Relaxed surfaces of Zr21S8 (I4/m)

Miller indices refer to the conventional cell with roughly a = 18.0 Å, c = 3.5 Å. A slab's termination, or an adsorbate's site, needn't be the most stable one. Unless it was free, the lattice is the bulk crystal's, which may come from another functional.

A (521) slab (40 S and 105 Zr atoms), relaxed in r2SCAN with the first 52 atoms held:
145
Lattice="13.7861 0 0 -4.7984 17.1183 0 0 0 26.9875" pbc="T T F"
S 9.298 9.18 11.307
Zr 0 0 11.749
S -0.311 7.938 12.191
Zr -0.336 10.604 12.365
Zr -3.059 14.607 12.402
S 6.563 3.246 12.523
Zr 1.451 5.877 12.451
Zr 0.166 13.661 12.483
S -0.599 4.296 12.72
Zr 4.159 4.392 12.725
Zr 10.424 11.218 12.695
Zr 7.788 0.842 12.789
Zr 2.27 8.866 12.809
S 10.071 2.157 12.892
Zr 1.438 2.54 12.861
Zr 2.679 11.865 12.927
S 2.344 0.035 13.038
Zr 4.938 7.445 13.003
Zr 4.627 1.35 13.141
Zr 5.346 10.444 13.121
Zr 6.178 16.77 13.069
Zr 10.979 8.092 13.235
Zr 3.458 14.919 13.205
S 8.216 15.014 13.21
Zr 7.45 5.649 13.447
S 1.054 16.064 13.407
Zr 10.676 4.703 13.528
Zr 6.165 13.433 13.479
Zr 7.952 8.707 13.565
S 7.927 11.372 13.739
Zr 12.415 2.192 14.181
S -1.682 10.13 14.623
Zr -1.707 12.796 14.797
Zr -4.43 16.799 14.834
Zr 0.08 8.069 14.883
Zr -1.205 15.853 14.915
S 5.192 5.438 14.955
Zr 9.053 13.41 15.127
Zr 6.417 3.034 15.222
S 11.816 6.488 15.153
Zr 2.788 6.584 15.158
Zr 0.9 11.058 15.241
S 8.7 4.349 15.324
Zr 0.068 4.732 15.293
Zr 3.567 9.637 15.435
Zr 1.308 14.057 15.359
Zr 9.606 1.844 15.501
S 0.973 2.227 15.47
S 11.643 0.088 15.642
Zr 3.256 3.542 15.573
Zr 3.975 12.636 15.553
Zr 2.087 17.11 15.637
Zr 2.412 6.04 7.582
S 4.28 15.869 7.656
Zr 3.979 1.681 7.78
Zr 2.839 9.309 7.798
S -2.571 16.937 7.822
Zr 6.839 0.078 7.892
Zr -0.6 6.799 7.986
Zr -0.226 10.132 7.96
S 8.095 14.801 7.974
Zr 7.729 3.018 8.109
Zr 5.131 4.565 8.058
Zr 5.322 7.514 8.113
S 0.247 12.817 8.07
Zr 5.751 13.758 8.182
Zr -0.479 15.363 8.187
Zr 6.306 10.492 8.32
S -2.789 10.674 8.265
Zr 8.132 6.002 8.375
S 3.919 11.73 8.436
Zr 8.927 12.313 8.376
Zr 2.519 14.103 8.428
Zr -0.078 3.796 8.472
Zr 10.119 1.135 8.588
Zr 10.756 4.19 8.662
Zr 8.993 9.072 8.715
Zr 13.485 0.222 8.807
S 10.715 6.887 8.851
Zr -3.421 14.944 9.296
S 1.073 5.717 9.785
Zr 2.832 3.678 9.949
Zr 1.632 11.438 9.928
Zr -1.715 12.515 9.864
Zr 1.069 8.332 10.003
S 7.938 1.081 10.072
Zr -2.02 9.007 10.249
S 0.766 2.114 10.297
Zr 5.569 2.204 10.26
Zr 3.613 6.643 10.347
Zr 2.796 0.38 10.444
Zr 4.218 9.639 10.432
Zr 4.37 15.765 10.375
S 6.635 17.09 10.458
Zr 6.305 5.215 10.585
Zr 6.789 8.181 10.644
Zr 7.559 14.608 10.643
S -1.089 14.999 10.65
Zr 1.21 16.27 10.743
Zr -1.424 5.864 10.82
Zr 4.816 12.7 10.761
S 9.587 12.837 10.81
Zr 8.856 3.461 10.942
Zr 7.549 11.211 11.015
S 2.427 13.873 11.002
Zr 12.053 2.475 11.08
Zr 9.368 6.528 11.124
Zr 9.644 10.307 15.704
S 4.5 1.092 15.851
Zr 4.776 15.637 15.907
Zr 9.297 6.906 15.977
Zr 6.022 7.811 15.977
Zr 6.565 10.925 15.996
S 6.554 13.58 16.14
Zr 10.971 4.514 16.781
S -3.035 12.377 17.018
Zr 12.695 2.033 17.102
Zr -1.296 10.25 17.21
Zr 2.314 0.989 17.271
Zr -3.066 15.055 17.363
Zr 5.074 5.159 17.527
S 3.721 7.549 17.459
Zr 7.619 15.57 17.517
Zr -1.22 7.02 17.59
Zr 1.389 8.833 17.553
Zr -0.462 13.279 17.607
Zr 8.053 3.931 17.811
Zr 1.887 5.555 17.762
S 10.511 8.678 17.751
Zr -0.045 16.222 17.768
S -0.438 4.49 17.931
S 7.302 6.474 17.937
Zr 2.31 11.801 17.878
Zr 2.619 14.752 17.89
Zr 7.953 9.011 17.977
Zr 8.253 12.56 17.983
Zr 8.414 0.6 18.144
Zr 5.504 2.079 18.068
S 10.209 2.382 18.08
Zr 4.715 9.911 18.165
S 3.285 3.401 18.277
Zr 5.217 13.035 18.327
S 5.106 15.613 18.6
Zr 9.7 6.469 18.866
S 9.112 14.569 19.299

A (231) slab (32 S and 84 Zr atoms), relaxed in r2SCAN:
116
Lattice="12.8396 0 0 1.2267 15.4581 0 0 0 26.3807" pbc="T T F"
S 10.89 3.504 7.595
Zr 9.649 12.86 7.678
Zr 8.124 10.303 7.759
S 4.67 4.511 7.952
S 10.798 15.312 7.953
Zr 4.808 10.085 8.232
Zr 6.466 12.749 8.298
Zr 9.736 5.654 8.543
Zr 4.371 7.069 8.461
S 9.623 8.297 8.541
Zr 8.061 15.306 8.483
Zr 8.748 2.44 8.612
Zr 12.934 4.488 8.848
Zr 11.615 1.368 8.931
S 1.788 6.575 8.905
Zr 12.138 7.495 8.874
Zr 11.109 10.482 9.146
Zr 12.482 13.589 9.121
Zr 4.796 2.155 9.199
Zr 4.577 14.929 9.221
Zr 2.784 12.417 9.317
Zr 6.752 4.735 9.412
Zr 1.946 9.202 9.424
S 1.877 14.975 9.436
Zr 7.212 7.851 9.581
S 6.773 10.483 9.915
Zr 1.58 1.93 10.062
Zr 3.176 4.683 10.14
S 13.396 11.413 10.141
Zr 8.696 12.293 10.451
Zr 10.29 14.982 10.525
S 11.291 5.467 10.553
S 5.174 6.44 10.805
S 9.971 2.015 10.863
Zr 5.168 12.188 11.061
Zr 6.95 14.772 11.133
Zr 7.166 1.932 11.18
Zr 10.047 7.736 11.216
Zr 4.741 9.107 11.176
Zr 9.07 4.482 11.501
Zr 0.714 6.499 11.478
Zr 12.592 9.421 11.648
S 10.077 10.376 11.578
Zr 11.806 0.127 11.817
Zr 12.159 3.33 11.756
S 2.301 8.592 11.944
Zr 3.219 14.428 11.959
Zr 3.893 1.484 12.052
Zr 11.739 12.422 12.053
Zr 5.4 4.113 12.265
Zr 2.228 11.249 12.291
Zr 7.201 6.733 12.438
Zr 7.636 9.828 12.392
S 1.161 1.484 12.627
S 7.234 12.478 12.722
Zr 2.122 3.962 12.979
Zr 3.669 6.656 13.04
S 1.074 13.489 13.101
S 11.766 7.433 13.279
Zr 9.17 14.266 13.341
Zr 9.491 1.501 13.401
S 5.605 8.444 13.659
S 10.452 3.98 13.754
Zr 5.639 14.189 13.943
Zr 5.203 11.094 13.988
Zr 6.213 1.351 14.115
Zr 10.612 9.673 14.09
Zr 7.719 3.98 14.328
Zr 1.101 8.5 14.328
Zr 9.621 6.494 14.422
S 10.539 12.33 14.437
Zr 12.294 2.134 14.624
Zr 12.646 5.336 14.563
Zr 13.088 11.501 14.733
S 2.763 10.546 14.802
Zr 2.543 0.982 14.88
Zr 12.126 14.423 14.903
Zr 4.447 3.531 15.201
Zr 5.89 6.149 15.248
Zr 8.098 11.814 15.204
Zr 2.793 13.186 15.165
Zr 7.672 8.734 15.319
S 1.642 3.449 15.518
S 7.666 14.482 15.576
S 1.549 15.455 15.828
Zr 2.55 5.94 15.856
Zr 4.144 8.629 15.93
Zr 8.437 0.781 16.241
S 12.283 9.509 16.24
Zr 10.033 3.534 16.319
S 6.066 10.439 16.466
Zr 5.628 13.071 16.8
S 10.962 5.947 16.945
Zr 4.861 0.729 16.968
Zr 10.893 11.72 16.957
Zr 10.055 8.505 17.063
Zr 6.817 3.308 17.182
Zr 8.263 5.993 17.16
Zr 1.731 10.44 17.235
Zr 13.198 7.333 17.26
Zr 12.838 4.096 17.45
Zr 11.519 0.976 17.533
Zr 13.541 13.426 17.507
S 11.052 14.346 17.475
Zr 2.865 3.024 17.769
S 3.217 12.625 17.84
Zr 3.104 15.268 17.838
Zr 4.778 5.615 17.897
Zr 8.468 13.852 17.92
Zr 6.373 8.173 18.083
Zr 8.032 10.837 18.149
S 6.943 0.952 18.428
S 2.042 5.61 18.428
Zr 4.715 10.619 18.621
Zr 3.19 8.061 18.702
S 0.723 1.959 18.786

A (611) slab (40 S and 105 Zr atoms), relaxed in r2SCAN with the first 58 atoms held:
145
Lattice="15.5067 0 0 -7.11 16.2944 0 0 0 26.8229" pbc="T T F"
Zr 8.882 4.726 11.171
Zr 5.129 10.864 11.217
Zr -1.016 10.834 11.293
Zr 11.703 0.648 11.414
Zr 8.346 10.804 11.368
S 6.625 8.631 11.57
Zr 11.66 3.659 11.736
Zr 9.169 7.829 11.714
S -5.131 12.398 11.906
S 4.599 2.318 12.043
Zr 0.937 8.536 12.107
Zr -3.92 10.029 12.114
Zr 1.074 5.125 12.189
Zr 7.233 15.468 12.183
Zr 4.171 4.939 12.334
S -2.361 14.937 12.35
Zr 11.982 6.699 12.362
Zr 6.572 0.495 12.495
Zr 14.383 2.255 12.523
S -1.702 8.552 12.508
Zr 1.973 2.069 12.668
Zr 4.211 8.02 12.674
Zr -0.143 13.46 12.743
S -1.552 4.876 12.814
Zr -5 14.953 12.75
S 1.068 11.09 12.951
Zr 6.894 3.535 13.121
Zr 2.275 15.659 13.143
S 4.819 14.857 13.287
Zr 6.851 6.546 13.443
Zr 3.098 12.684 13.489
Zr 6.315 12.624 13.64
Zr -3.047 12.654 13.564
Zr 9.672 2.468 13.686
S 4.593 10.451 13.842
Zr 9.628 5.479 14.008
Zr 7.137 9.649 13.986
S 8.344 14.218 14.178
S 2.568 4.138 14.315
Zr -1.095 10.356 14.379
Zr 9.556 11.849 14.386
Zr 12.312 0.994 14.455
Zr -0.958 6.945 14.461
S 2.718 0.462 14.621
Zr 2.139 6.759 14.606
Zr 9.95 8.519 14.634
Zr 4.541 2.315 14.767
Zr 12.352 4.075 14.795
S -3.733 10.372 14.779
Zr -0.058 3.889 14.94
Zr 2.179 9.84 14.946
Zr 0.079 0.478 15.022
Zr -2.175 15.28 15.014
S 11.923 6.696 15.085
S -0.963 12.91 15.223
Zr 7.354 1.185 15.415
Zr 4.863 5.355 15.393
S 9.898 0.383 15.559
S 1.628 15.036 7.483
S 1.728 11.115 7.748
Zr 8.26 1.248 7.887
Zr 5.163 1.399 7.856
Zr -4.307 11.949 7.903
Zr 3.279 13.132 8.114
Zr -4.165 14.927 8.119
Zr -1.084 14.762 8.212
S 2.66 1.225 8.34
Zr 8.325 4.358 8.284
Zr -0.829 11.315 8.388
S 5.052 7.596 8.459
Zr 4.005 9.954 8.455
S 8.769 11.045 8.608
Zr 6.345 12.09 8.595
Zr 3.856 16.181 8.622
Zr 10.847 2.835 8.804
Zr 1.006 8.978 9.019
Zr 7.112 9.05 9.08
Zr 6.69 15.144 9.128
S 8.742 6.862 9.24
Zr 10.352 9.08 9.313
Zr 11.228 5.912 9.465
Zr 13.655 1.824 9.552
S -3.033 10.561 9.588
S 6.667 0.496 9.821
Zr 9.264 13.493 9.825
Zr -1.875 8.186 9.919
Zr 3.074 3.193 10.012
Zr 3.031 6.872 9.969
Zr 6.211 3.078 10.066
S 0.371 6.715 10.147
S -0.365 13.152 10.135
Zr 0.932 0.376 10.157
Zr -1.495 4.925 10.209
Zr 1.512 14.95 10.199
Zr 6.262 6.235 10.327
Zr 4.033 0.236 10.458
Zr 1.831 11.677 10.454
Zr -2.97 13.122 10.491
S 0.469 3.015 10.55
Zr 8.933 1.722 10.813
S 3.055 9.347 10.751
Zr 4.342 13.851 10.833
S 6.844 13.068 10.985
Zr 4.833 8.369 15.72
Zr 1.048 14.5 15.738
Zr -5.105 14.519 15.807
Zr 4.27 14.428 15.871
S 2.556 12.24 16.12
Zr 7.683 4.363 16.204
Zr 7.621 7.434 16.312
Zr 5.046 11.424 16.251
S 6.345 15.956 16.381
Zr -3.208 12.36 16.519
S 0.527 6.027 16.591
Zr -2.986 8.713 16.65
Zr 7.542 13.602 16.673
Zr 10.285 2.739 16.79
Zr 2.531 4.088 16.917
Zr 0.085 8.659 16.895
S 0.631 2.295 16.994
Zr -2.056 5.788 17.037
Zr 10.335 5.967 17.027
Zr 7.867 10.343 16.993
S 9.752 12.18 16.993
Zr 2.902 0.868 17.212
Zr 13.476 2.127 17.193
Zr 0.217 11.729 17.176
S 9.903 8.537 17.301
Zr 2.883 7.192 17.605
S -3.065 14.793 17.579
Zr 5.239 3.04 17.679
Zr -0.912 16.203 17.78
S 7.733 2.071 17.852
Zr 5.669 6.16 18.016
Zr 2.777 10.216 17.987
Zr 15.471 0.016 18.134
Zr 2.284 16.246 18.054
S 0.661 14.213 18.399
Zr 5.405 9.12 18.455
Zr 3.071 13.255 18.501
Zr -5.347 14.135 18.602
S 11.444 1.423 18.7
Zr 5.375 15.356 18.667
Zr 5.984 12.154 18.939
S 7.608 14.126 19.379

A (141) slab (32 S and 84 Zr atoms), relaxed in r2SCAN:
116
Lattice="13.7861 0 0 3.4275 15.1232 0 0 0 25.4717" pbc="T T F"
S 9.691 4.322 7.596
Zr 4.78 4.214 7.717
Zr 2.451 2.167 7.78
Zr 5.867 7.265 7.869
Zr 4.309 14.622 8.049
S 7.981 0.925 8.137
S 13.956 6.788 8.142
S 5.777 9.806 8.054
Zr 9.941 13.787 8.059
Zr 12.07 4.94 8.367
Zr 8.074 11.392 8.374
Zr 15.908 12.504 8.476
Zr 10.391 2.071 8.691
Zr 11.721 8.053 8.661
Zr 9.014 6.556 8.777
Zr 14.406 9.305 8.773
S 15.496 15.098 8.806
Zr 7.56 3.602 8.948
S 9.403 9.23 8.898
Zr 13.058 14.051 8.927
Zr 5.339 1.483 8.98
Zr 1.654 4.796 8.993
Zr 13.452 2.193 9.157
S 3.89 6.171 9.232
Zr 11.264 11.128 9.163
Zr 7.039 14.134 9.337
Zr 4.86 11.858 9.44
Zr 3.969 8.878 9.746
S 13.799 11.71 9.703
Zr 7.125 9.007 10.249
Zr 6.216 5.987 10.426
S 10.986 6.094 10.383
Zr 2.226 1.304 10.623
Zr 4.099 3.703 10.6
Zr 7.929 0.528 10.743
S 7.221 11.717 10.773
S 9.281 2.821 10.936
Zr 13.525 6.743 10.879
Zr 3.477 14.246 10.949
S 15.458 8.567 11.01
Zr 9.49 13.159 10.982
Zr 11.759 3.795 11.347
Zr 13.059 9.772 11.33
Zr 15.879 11.182 11.332
Zr 10.983 0.674 11.423
Zr 10.239 8.436 11.396
Zr 2.968 6.437 11.734
S 13.48 1.695 11.762
Zr 8.947 5.373 11.821
S 10.734 11.021 11.774
Zr 1.043 3.995 11.926
S 5.206 7.937 11.944
Zr 12.742 12.847 11.902
Zr 4.889 0.746 11.998
Zr 6.707 3.166 11.978
Zr 6.198 13.555 12.34
Zr 5.316 10.591 12.399
S 15.252 13.542 12.441
S 12.32 7.843 13.031
Zr 7.588 7.831 13.132
Zr 8.471 10.794 13.073
Zr 9.316 2.267 13.545
Zr 3.652 3.096 13.494
Zr 5.469 5.516 13.474
S 8.58 13.448 13.527
Zr 14.831 8.538 13.569
Zr 1.411 0.889 13.651
S 10.664 4.567 13.71
S 3.052 10.364 13.698
Zr 10.818 14.949 13.738
Zr 13.162 5.588 14.048
Zr 12.386 2.468 14.125
Zr 11.693 10.204 14.14
Zr 14.513 11.613 14.142
Zr 3.547 12.949 14.075
S 1.077 3.441 14.535
Zr 10.309 7.14 14.523
Zr 4.297 8.226 14.49
S 12.115 12.818 14.462
Zr 14.048 14.643 14.593
Zr 2.429 5.734 14.729
S 6.565 9.669 14.698
Zr 8.133 4.958 14.849
Zr 6.26 2.559 14.871
Zr 4.142 0.275 15.045
S 13.159 0.168 15.089
Zr 6.662 12.378 15.223
Zr 9.818 12.507 15.725
S 13.773 9.675 15.768
Zr 8.926 9.527 16.032
Zr 6.747 7.252 16.134
S 6.469 0.091 16.239
Zr 10.693 4.069 16.315
Zr 2.523 10.257 16.309
Zr 8.705 1.466 16.478
Zr 2.798 2.66 16.524
Zr 5.02 4.779 16.492
Zr 14.514 7.334 16.545
S 4.383 12.155 16.574
S 12.076 6.288 16.666
Zr 13.166 12.08 16.699
Zr 4.772 14.829 16.695
Zr 13.754 4.191 16.78
Zr 15.852 13.332 16.811
Zr 11.664 8.881 16.996
Zr 12.075 1.322 17.105
Zr 5.712 9.993 17.098
S 2.378 5.337 17.335
S 13.616 14.598 17.329
Zr 9.477 6.763 17.423
Zr 3.845 7.598 17.413
S 8.009 11.58 17.418
Zr 7.92 14.121 17.603
Zr 7.908 4.095 17.691
Zr 5.579 2.048 17.754
S 0.668 1.94 17.876

A (341) slab (40 S and 105 Zr atoms), relaxed in r2SCAN with the first 55 atoms held:
145
Lattice="12.8396 0 0 1.7174 17.6949 0 0 0 28.0157" pbc="T T F"
Zr 13.4 17.11 11.658
Zr 6.657 2.879 11.775
Zr 7.019 13.075 11.815
Zr 4.839 0.313 12.118
Zr 5.201 10.508 12.157
Zr 13.015 13.973 12.275
Zr 3.123 2.898 12.444
Zr 5.137 15.356 12.467
S 11.275 3.726 12.553
S 5.057 4.795 12.726
Zr 4.723 7.485 12.682
Zr 3.276 12.867 12.743
Zr 1.602 0.224 12.832
S 10.078 8.762 12.9
S 2.365 15.427 12.936
Zr 10.068 6.094 12.989
Zr 11.708 10.903 13.005
Zr 12.594 7.916 13.229
S 9.984 0.406 13.523
Zr 0.641 4.929 13.454
Zr 2.281 9.738 13.47
S 2.271 7.071 13.559
Zr 10.747 15.608 13.626
Zr 9.073 2.966 13.716
S 7.292 11.037 13.733
Zr 7.626 8.348 13.777
S 13.914 12.106 13.906
Zr 7.212 0.477 13.992
Zr 9.226 12.934 14.015
Zr 12.174 1.86 14.184
Zr 7.148 5.324 14.302
Zr 7.51 15.519 14.341
Zr 5.33 2.758 14.644
Zr 5.692 12.953 14.683
Zr 13.506 16.417 14.801
Zr 3.91 0.105 14.993
Zr 3.613 5.343 14.97
S 11.765 6.171 15.079
Zr 5.213 9.93 15.208
S 5.547 7.24 15.252
Zr 3.766 15.311 15.269
Zr 2.093 2.669 15.359
S 10.569 11.207 15.426
S 1.139 0.176 15.463
Zr 10.559 8.539 15.516
Zr 12.199 13.348 15.531
Zr 13.085 10.361 15.756
S 10.474 2.851 16.049
Zr 1.131 7.374 15.98
Zr 2.771 12.183 15.996
S 2.762 9.515 16.085
Zr 9.52 0.358 16.153
Zr 9.564 5.41 16.243
Zr 8.117 10.792 16.303
S 7.783 13.482 16.259
S 12.09 16.608 7.56
S 9.139 3.782 7.802
Zr 9.172 1.152 8.176
Zr 11.606 3.033 8.215
Zr 10.736 5.892 8.202
S 1.225 2.162 8.401
S 10.775 13.071 8.502
Zr 12.44 0.081 8.61
Zr 1.169 4.78 8.631
Zr 9.696 10.58 8.596
Zr 9.937 15.728 8.735
S 6.126 6.114 8.754
S 12.941 7.127 8.78
Zr 6.819 3.603 8.924
Zr 8.135 8.008 9.116
Zr 8.029 13.198 9.063
Zr 12.846 14.735 9.223
Zr 6.205 0.336 9.283
Zr 6.533 10.638 9.293
Zr 5.944 15.585 9.508
Zr 4.726 8.105 9.62
Zr 2.696 0.624 9.937
Zr 4.632 12.956 9.924
Zr 12.483 11.598 9.958
S 10.794 1.33 10.146
S 4.683 2.402 10.089
S 1.893 13.034 10.058
Zr 4.236 5.102 10.258
Zr 2.84 15.506 10.295
S 9.566 6.343 10.445
Zr 11.219 8.444 10.357
Zr 2.774 10.541 10.442
Zr 9.551 3.699 10.504
Zr 12.109 5.469 10.736
Zr 1.834 7.34 10.806
Zr 13.041 2.494 10.949
S 11.203 15.678 11.02
S 1.801 4.658 11.109
Zr 10.281 13.172 11.091
Zr 8.559 0.504 11.198
S 6.768 8.641 11.209
Zr 7.123 5.91 11.265
S 13.401 9.639 11.372
Zr 8.392 15.657 11.393
Zr 8.725 10.489 11.454
S 1.553 14.49 16.348
Zr 7.75 2.892 16.568
Zr 9.716 15.373 16.637
Zr 12.625 4.315 16.679
Zr 6.257 0.295 16.869
Zr 7.641 7.769 16.86
Zr 5.871 5.195 17.181
Zr 6.204 15.459 17.202
Zr 12.281 1.169 17.38
Zr 4.129 7.777 17.508
Zr 4.35 2.602 17.588
S 12.274 8.693 17.621
S 6.057 9.64 17.757
Zr 5.646 12.402 17.752
Zr 12.742 15.766 17.84
Zr 2.497 0.105 17.916
S 1.61 2.628 17.931
Zr 2.502 5.13 17.878
Zr 10.919 10.967 18.02
S 11.095 13.636 18.085
Zr 13.537 12.73 18.248
Zr 3.189 14.661 18.326
Zr 1.709 9.784 18.474
Zr 9.935 2.876 18.611
Zr 10.061 7.806 18.587
S 3.169 12.03 18.72
Zr 8.559 13.221 18.702
S 10.931 5.312 18.836
S 8.24 15.954 18.805
Zr 8.368 0.158 18.933
S 1.975 16.871 18.871
Zr 8.205 5.38 19.034
Zr 13.178 6.748 19.05
Zr 6.743 2.75 19.382
Zr 8.047 10.226 19.364
Zr 12.867 3.686 19.648
Zr 5.051 0.263 19.675
Zr 6.332 7.669 19.696
Zr 4.713 10.269 19.82
Zr 4.738 5.152 19.915
Zr 6.144 14.74 19.928
Zr 2.888 2.72 20.186
S 6.681 12.249 20.258
Zr 3.183 7.679 20.351
S 2.017 5.239 20.486

A (130) slab (16 S and 42 Zr atoms), relaxed in r2SCAN with the first 24 atoms held:
58
Lattice="3.5497 0 0 1.7748 28.4347 0 0 0 25.9497" pbc="T T F"
S 3.55 0.388 10.928
Zr 1.775 23.98 11.268
Zr 1.775 12.379 11.418
Zr 3.55 26.886 11.523
Zr 3.55 9.806 11.907
Zr 1.775 2.052 12.026
Zr 1.775 7.354 12.007
Zr 3.55 14.754 12.343
Zr 3.55 4.853 12.58
Zr 1.775 20.591 12.57
Zr 3.55 18.055 12.741
S 3.55 22.578 12.763
S 1.775 25.788 13.187
S 3.55 12.186 13.405
Zr 0 0 13.575
S 1.775 16.249 13.744
S 3.55 2.647 13.963
S 1.775 5.856 14.387
Zr 1.775 10.38 14.409
Zr 3.55 7.843 14.58
Zr 1.775 23.582 14.569
Zr 1.775 13.68 14.807
Zr 3.55 21.08 15.142
Zr 3.55 26.383 15.123
S 3.55 14.519 7.632
S 1.775 0.8 7.866
Zr 3.55 17.069 7.95
S 3.55 4.769 8.265
S 3.55 19.615 8.353
Zr 1.775 27.479 8.731
S 1.775 22.941 8.798
Zr 3.55 12.34 8.919
Zr 3.55 24.827 8.884
Zr 3.55 2.3 9.09
Zr 3.55 7.193 9.446
Zr 1.775 9.764 9.516
Zr 1.775 15.025 9.489
Zr 1.775 18.642 9.994
Zr 1.775 4.692 10.117
Zr 3.55 21.505 10.116
S 3.55 16.704 10.528
Zr 1.775 18.627 15.347
Zr 1.775 1.529 15.62
Zr 3.55 16.09 15.725
Zr 3.55 4.417 15.851
S 1.775 28.04 16.198
S 1.775 11.699 16.721
Zr 1.775 6.869 16.998
Zr 3.55 9.697 17.026
Zr 3.55 23.658 17.054
Zr 3.55 13.486 17.525
Zr 1.775 20.991 17.489
Zr 3.55 18.435 17.759
Zr 1.775 26.07 17.881
Zr 1.775 3.478 18.23
Zr 1.775 15.916 18.206
S 3.55 5.453 18.332
Zr 3.55 0.918 18.4

A (501) slab (40 S and 105 Zr atoms), relaxed in r2SCAN:
145
Lattice="15.5067 0 0 5.0786 14.6515 0 0 0 28.302" pbc="T T F"
Zr 12.87 9.911 7.847
Zr 15.101 12.044 8.222
S 4.155 5.758 8.27
S 8.643 7.707 8.345
S 15.91 6.88 8.517
Zr 17.525 13.994 8.657
Zr 6.094 7.5 8.759
Zr 2.794 7.873 8.789
Zr 3.254 3.36 8.917
Zr 14.437 1.599 9.009
S 10.669 10.936 9.019
Zr 12.416 12.995 9.047
Zr 4.932 10.357 9.118
S 6.678 12.335 9.144
Zr 6.085 4.291 9.176
Zr 12.333 4.328 9.219
Zr 15.419 4.361 9.244
Zr 13.422 7.223 9.186
Zr 8.047 10.086 9.205
Zr 15.561 9.362 9.528
Zr 9.161 13.12 9.479
Zr 9.437 0.524 9.594
S 11.872 1.826 9.666
Zr 8.845 5.488 9.722
S 8.211 2.879 9.833
S 3.457 0.956 9.862
Zr 6.103 1.257 9.905
Zr 10.59 8.384 9.939
Zr 17.708 11.443 10.073
Zr 20.017 13.568 10.512
Zr 13.034 10.425 10.63
S 1.96 4.358 10.894
S 6.701 6.283 10.932
Zr 4.078 5.921 11.033
Zr 1.203 1.84 11.087
S 13.936 5.458 11.076
Zr 15.08 12.596 11.081
Zr 16.371 6.703 11.166
Zr 12.245 0.043 11.551
Zr 4.104 2.891 11.649
Zr 10.222 2.937 11.567
Zr 13.469 2.851 11.648
Zr 11.401 5.865 11.637
Zr 6.079 8.742 11.638
Zr 18.523 8.914 11.59
S 8.679 9.387 11.626
S 4.54 11.069 11.637
Zr 10.296 11.484 11.596
Zr 7.192 11.734 11.711
Zr 12.358 13.761 12.041
Zr 7.008 3.912 12.112
S 9.679 0.389 12.23
Zr 13.721 7.931 12.239
Zr 9.006 14.478 12.319
S 6.357 14.156 12.381
S 6.136 1.398 12.526
Zr 8.571 6.866 12.627
Zr 15.741 10.077 12.594
Zr 10.94 8.838 13.144
Zr 18.065 12.128 13.146
S 15.483 2.901 13.293
S 4.781 4.851 13.365
S 11.901 3.979 13.53
Zr 2.136 4.48 13.531
Zr 12.978 11.064 13.531
Zr 14.64 0.392 13.674
Zr 14.352 5.216 13.693
Zr 11.389 1.397 14.145
Zr 4.026 7.253 14.123
S 18.022 9.584 14.121
Zr 8.199 10.095 14.134
Zr 15.272 13.204 14.068
Zr 2.031 1.446 14.151
Zr 8.18 1.495 14.157
Zr 9.376 4.339 14.234
Zr 16.449 7.448 14.168
S 6.626 7.96 14.181
Zr 5.115 10.29 14.179
Zr 4.93 2.499 14.628
Zr 10.296 12.328 14.609
Zr 11.67 6.479 14.771
Zr 7.005 13.063 14.771
S 12.747 13.564 14.772
S 19.868 12.692 14.937
S 9.165 14.642 15.009
Zr 6.583 5.415 15.156
Zr 13.708 8.705 15.158
Zr 8.907 7.466 15.708
Zr 16.077 10.677 15.675
S 13.434 1.494 15.776
S 2.784 3.387 15.921
Zr 15.643 3.065 15.983
S 9.891 2.502 16.072
Zr 10.927 9.612 16.063
Zr 17.64 13.631 16.19
Zr 12.29 3.782 16.261
Zr 17.456 5.809 16.591
Zr 6.101 0.041 16.654
Zr 15.466 0.001 16.653
Zr 14.353 6.059 16.706
S 4.601 6.474 16.665
S 15.969 8.156 16.676
Zr 6.125 8.629 16.712
Zr 3.062 8.802 16.664
Zr 13.247 11.678 16.665
Zr 14.427 14.606 16.735
Zr 7.325 2.849 16.751
Zr 8.277 10.84 17.136
Zr 2.86 1.052 17.215
Zr 9.568 4.947 17.221
S 10.712 12.085 17.226
Zr 5.064 11.622 17.269
S 17.947 11.26 17.37
S 7.181 13.185 17.408
Zr 11.615 7.118 17.672
Zr 4.631 3.975 17.79
Zr 6.941 6.1 18.229
Zr 13.467 1.635 18.397
S 16.112 1.936 18.44
Zr 14.058 9.159 18.363
S 11.359 0.012 18.469
S 7.698 1.065 18.635
Zr 15.803 12.055 18.58
Zr 10.133 2.368 18.708
Zr 15.487 4.423 18.823
Zr 9.087 8.181 18.774
Zr 16.601 7.458 19.097
Zr 11.227 10.321 19.116
Zr 9.23 13.182 19.058
Zr 12.315 13.215 19.083
Zr 18.563 13.252 19.126
S 2.463 5.208 19.158
Zr 4.21 7.186 19.184
Zr 5.132 1.293 19.293
Zr 12.232 4.548 19.255
S 13.979 6.608 19.283
Zr 5.887 14.183 19.385
Zr 6.347 9.67 19.513
Zr 18.554 10.043 19.543
Zr 7.123 3.549 19.645
S 8.738 10.663 19.785
S 16.006 9.836 19.957
S 4.986 11.785 20.032
Zr 9.548 5.5 20.08
Zr 11.778 7.633 20.455

A (110) slab (8 S and 21 Zr atoms), relaxed in r2SCAN with the first 11 atoms held:
29
Lattice="3.5497 0 0 1.7748 12.7164 0 0 0 27.4109" pbc="T T F"
Zr 3.55 8.82 11.397
Zr 1.775 3.06 12.233
Zr 1.775 6.84 13.028
Zr 3.55 12.646 13.353
Zr 1.775 10.108 13.589
S 3.55 1.893 13.938
Zr 3.55 4.691 14.214
Zr 3.55 8.025 15.176
S 3.55 10.824 15.452
Zr 1.775 2.609 15.802
Zr 3.55 0.071 16.037
S 1.775 2.557 7.631
Zr 1.775 0.058 8.352
Zr 1.775 5.005 8.468
Zr 3.55 7.611 8.464
S 3.55 10.234 9.132
Zr 3.55 2.324 9.537
S 1.775 7.081 10.288
Zr 1.775 11.534 10.627
S 1.775 0.82 10.856
Zr 3.55 5.26 10.965
Zr 1.775 5.873 16.407
Zr 1.775 9.684 17.195
Zr 3.55 3.871 18.127
Zr 1.775 1.136 18.55
Zr 3.55 7.406 18.602
S 1.775 11.984 18.574
S 1.775 5.57 19.119
Zr 3.55 10.379 19.559
